Relaxed surfaces of MgCd2As2 (P-3m1)

Miller indices refer to the conventional cell with roughly a = 4.3 Å, c = 6.8 Å. A slab's termination, or an adsorbate's site, needn't be the most stable one. Unless it was free, the lattice is the bulk crystal's, which may come from another functional.

A (01-11) slab (10 As, 10 Cd and 5 Mg atoms), relaxed in r2SCAN+rVV10:
25
Lattice="4.2809 0 0 -2.1404 7.8542 0 0 0 29.3835" pbc="T T F"
Cd 2.142 4.5 7.461
As 0.001 6.074 7.667
As 2.143 1.933 8.283
Mg 0.002 0.068 8.364
Cd 0.003 3.306 9.199
Cd 0.001 6.117 10.365
As 2.141 7.691 11.061
Mg 2.142 1.739 11.265
As 0.004 3.639 11.839
Cd 2.144 5.185 12.39
Cd -0.001 0.082 13.747
As 2.139 1.612 14.306
Mg 0 3.5 14.692
As 2.142 5.388 15.078
Cd 0.001 6.918 15.636
Cd 2.137 1.815 16.993
As -0.004 3.361 17.544
Mg 2.139 5.261 18.119
As -0.001 7.163 18.322
Cd -0.001 0.883 19.019
Cd -0.003 3.694 20.184
Mg -0.002 6.931 21.02
As 2.138 5.067 21.101
As -0.001 0.926 21.717
Cd 2.139 2.5 21.923

A (10-11) slab (10 As, 10 Cd and 5 Mg atoms), relaxed in r2SCAN+rVV10:
25
Lattice="4.2809 0 0 2.1404 7.8542 0 0 0 30.4092" pbc="T T F"
As 2.14 0.127 7.017
Cd 4.281 0.278 8.36
Cd 2.14 2.355 8.613
Mg 4.281 6.135 9.114
As 4.281 3.532 9.767
As 2.14 6.759 10.719
Cd 4.281 1.613 11.67
Mg 2.14 4.263 11.773
Cd 4.281 7.253 12.256
As 2.14 1.922 13.344
As 4.281 5.012 13.749
Cd 4.281 7.643 15.145
Mg 4.281 2.604 15.205
Cd 2.14 5.42 15.264
As 4.281 0.197 16.661
As 2.14 3.287 17.065
Cd 2.14 5.81 18.154
Mg 2.14 0.946 18.636
Cd 4.281 3.595 18.739
As 4.281 6.304 19.69
As 4.281 1.677 20.642
Mg 2.14 6.928 21.295
Cd 2.14 2.853 21.796
Cd 4.281 4.931 22.049
As 2.14 5.082 23.392

A (01-12) slab (24 As, 24 Cd and 12 Mg atoms), relaxed in r2SCAN+rVV10 with the first 30 atoms held:
60
Lattice="8.5618 0 0 0 10.1451 0 0 0 29.562" pbc="T T F"
As 2.14 7.336 12.009
As 6.421 7.336 12.009
Cd 0 8.981 12.058
Cd 4.281 8.981 12.058
Mg 0 5.419 12.251
Mg 4.281 5.419 12.251
Cd 0 1.858 12.443
Cd 4.281 1.858 12.443
As 2.14 3.502 12.493
As 6.421 3.502 12.493
As 0 10.046 14.539
As 4.281 10.046 14.539
Cd 2.14 1.545 14.588
Cd 6.421 1.545 14.588
Mg 2.14 8.129 14.781
Mg 6.421 8.129 14.781
Cd 2.14 4.567 14.974
Cd 6.421 4.567 14.974
As 0 6.212 15.023
As 4.281 6.212 15.023
As 2.14 2.61 17.069
As 6.421 2.61 17.069
Cd 0 4.255 17.119
Cd 4.281 4.255 17.119
Mg 0 0.693 17.311
Mg 4.281 0.693 17.311
Cd 0 7.277 17.504
Cd 4.281 7.277 17.504
As 2.14 8.922 17.553
As 6.421 8.922 17.553
As 2.069 7.983 7.319
As 6.492 7.983 7.319
Cd 0 6.328 7.561
Cd 4.281 6.663 7.691
Mg 0 9.437 7.736
As 0 4.3 9.253
As 4.281 4.564 9.351
Cd 2.046 6.064 9.667
Cd 6.516 6.064 9.667
Cd 2.278 9.181 9.757
Cd 6.284 9.181 9.757
As 0 0.754 9.919
Mg 2.193 2.727 9.885
Mg 6.369 2.727 9.885
As 4.281 0.841 9.957
As 4.281 5.272 19.605
As 0 5.359 19.643
Mg 2.193 3.385 19.677
Mg 6.369 3.385 19.677
Cd 2.278 7.077 19.805
Cd 6.284 7.077 19.805
Cd 2.046 0.048 19.895
Cd 6.516 0.048 19.895
As 4.281 1.548 20.211
As 0 1.813 20.309
Mg 0 6.82 21.826
Cd 4.281 9.594 21.871
Cd 0 9.93 22.001
As 2.069 8.275 22.243
As 6.492 8.275 22.243
